Y2LaScS6 (C2/m)

Y2LaScS6 was derived from YLuS3 (Cmcm; itself a constructed crystal) by replacing 50% of the Lu by Sc in an ordered pattern, then replacing Lu by La.

Method
Structure relaxed by PBEsol in the program VASP. Also run on that structure: the hybrid HSE06 (VASP) and r2SCAN (VASP). Relaxed separately: the machine-learned potential SevenNet-0.

Computing times, on virtual CPUs of a shared Intel Xeon server
Method | k-points | One run
PBEsol (VASP) | 7×7×3 | 87 s on 8 CPUs
r2SCAN (VASP) | 7×7×3 | 7.3 min on 2 CPUs
HSE06 (VASP) | 4×4×2 | 14 min on 16 CPUs
SevenNet-0 | n/a | under 1 s on 1 CPU
One run is the wall time to compute the 10-atom cell from scratch, at fixed geometry with those k-points, plus any analysis of its bands, orbitals and charges, which differs between methods.

The formation energy's elemental references include the S8 molecule.

Structure
The crystal is monoclinic, C2/m (No. 12), with a = 12.056 Å, b = 3.762 Å, c = 9.891 Å, β = 93.7°. Its sites are S 4i (0.0899, 0, 0.237), 4i (0.3488, 0, 0.388), 4i (0.3610, 0, 0.052); Y 4i (0.7493, 0, 0.212); Sc 2a (0, 0, 0); La 2c (0, 0, 1/2). La has 6 S at 2.80 to 2.88 Å; Y has 7 S at 2.71 to 2.85 Å; Sc has 6 S at 2.52 to 2.59 Å.

Properties
Band gap (eV): PBEsol gives 0.65, HSE06 gives 1.56, r2SCAN gives 1.08
Formation energy (eV/atom): PBEsol gives −2.079, SevenNet-0 gives −2.032
Volume per atom (Å³): PBEsol gives 22.38, SevenNet-0 gives 23.40
Bulk modulus (GPa): SevenNet-0 gives 63
Harmonic-mean electron mass (m_e): PBEsol gives 0.503, r2SCAN gives 0.503
Harmonic-mean hole mass (m_e): PBEsol gives 0.49, r2SCAN gives 0.52

In PBEsol the gap is indirect; the valence edge is mainly S p; the conduction edge is mainly Sc d and Y d.

Stability
At 0 K, SevenNet-0 finds no imaginary vibration in a supercell of 40 atoms.